Relaxed surfaces of BaInGeF (P3m1)

Miller indices refer to the conventional cell with roughly a = 4.6 Å, c = 5.3 Å. A slab's termination, or an adsorbate's site, needn't be the most stable one. Unless it was free, the lattice is the bulk crystal's, which may come from another functional.

A (0001) slab (3 Ba, 3 F, 3 Ge and 3 In atoms), relaxed in r2SCAN with the first 4 atoms held:
12
Lattice="4.5024 0 0 -2.2512 3.8992 0 0 0 30.7625" pbc="T T F"
F 2.251 1.3 13.758
Ba 0 0 13.986
Ge 0 2.599 16.616
In 2.251 1.3 17.004
F 2.251 1.3 7.671
Ba 0 0 8.458
Ge 0 2.599 10.804
In 2.251 1.3 11.233
F 2.251 1.3 19.495
Ba 0 0 19.903
Ge 0 2.599 22.431
In 2.251 1.3 23.022

A (01-12) slab (14 Ba, 14 F, 14 Ge and 14 In atoms), relaxed in r2SCAN with the first 28 atoms held:
56
Lattice="9.0047 0 0 0 9.7535 0 0 0 31.9396" pbc="T T F"
In 2.251 6.969 12.33
In 6.754 6.969 12.33
F 0 1.901 12.584
F 4.502 1.901 12.584
Ba 2.251 3.078 13.182
Ba 6.754 3.078 13.182
Ge 2.251 8.814 14.202
Ge 6.754 8.814 14.202
In 0 0.333 14.672
In 4.502 0.333 14.672
F 2.251 5.019 14.926
F 6.754 5.019 14.926
Ba 0 6.195 15.524
Ba 4.502 6.195 15.524
Ge 0 2.178 16.543
Ge 4.502 2.178 16.543
In 2.251 3.45 17.014
In 6.754 3.45 17.014
F 0 8.137 17.268
F 4.502 8.137 17.268
Ba 2.251 9.313 17.866
Ba 6.754 9.313 17.866
Ge 2.251 5.296 18.885
Ge 6.754 5.296 18.885
In 0 6.568 19.356
In 4.502 6.568 19.356
F 2.251 1.501 19.609
F 6.754 1.501 19.609
F 0 7.688 8.425
F 4.502 7.688 8.427
Ba 2.251 6.602 8.761
Ba 6.754 6.602 8.761
Ge 2.251 2.674 9.336
Ge 6.753 2.674 9.336
In 0 3.816 9.971
In 4.502 3.816 9.971
F 2.251 8.719 10.125
F 6.754 8.719 10.125
Ba 0 0.061 10.553
Ba 4.502 0.061 10.552
Ge 0 5.74 11.817
Ge 4.502 5.739 11.819
Ba 0 2.629 20.244
Ba 4.502 2.567 20.289
Ge 0 8.418 21.224
Ge 4.502 8.326 21.327
F 4.502 4.618 21.896
F 0 4.715 21.905
In 2.251 9.591 21.943
In 6.754 9.591 21.943
Ba 2.265 5.676 22.374
Ba 6.74 5.676 22.374
Ge 2.423 2.11 23.247
Ge 6.582 2.11 23.247
In 0 1.866 23.994
In 4.502 3.293 24.631

A (01-12) slab (14 Ba, 14 F, 14 Ge and 14 In atoms), relaxed in r2SCAN with the first 28 atoms held:
56
Lattice="9.0047 0 0 0 9.7535 0 0 0 31.9396" pbc="T T F"
In 2.251 6.969 12.33
In 6.754 6.969 12.33
F 0 1.901 12.584
F 4.502 1.901 12.584
Ba 2.251 3.078 13.182
Ba 6.754 3.078 13.182
Ge 2.251 8.814 14.202
Ge 6.754 8.814 14.202
In 0 0.333 14.672
In 4.502 0.333 14.672
F 2.251 5.019 14.926
F 6.754 5.019 14.926
Ba 0 6.195 15.524
Ba 4.502 6.195 15.524
Ge 0 2.178 16.543
Ge 4.502 2.178 16.543
In 2.251 3.45 17.014
In 6.754 3.45 17.014
F 0 8.137 17.268
F 4.502 8.137 17.268
Ba 2.251 9.313 17.866
Ba 6.754 9.313 17.866
Ge 2.251 5.296 18.885
Ge 6.754 5.296 18.885
In 0 6.568 19.356
In 4.502 6.568 19.356
F 2.251 1.501 19.609
F 6.754 1.501 19.609
F 0 7.706 8.438
F 4.502 7.706 8.438
Ba 2.251 6.608 8.763
Ba 6.754 6.608 8.763
Ge 2.251 2.69 9.325
Ge 6.754 2.69 9.325
In 0 3.82 9.966
In 4.502 3.821 9.966
F 2.251 8.72 10.143
F 6.753 8.72 10.143
Ba 0 0.077 10.539
Ba 4.502 0.077 10.539
Ge 0 5.733 11.82
Ge 4.502 5.733 11.82
Ba 0 2.666 20.186
Ba 4.502 2.608 20.295
Ge 0 8.32 21.345
Ge 4.502 8.405 21.275
In 2.229 9.64 21.843
In 6.776 9.64 21.843
F 0 4.664 21.911
F 4.502 4.689 21.897
Ba 2.252 5.705 22.318
Ba 6.753 5.705 22.318
Ge 2.423 2.174 23.278
Ge 6.582 2.174 23.278
In 0 1.7 23.923
In 4.502 0.845 24.496
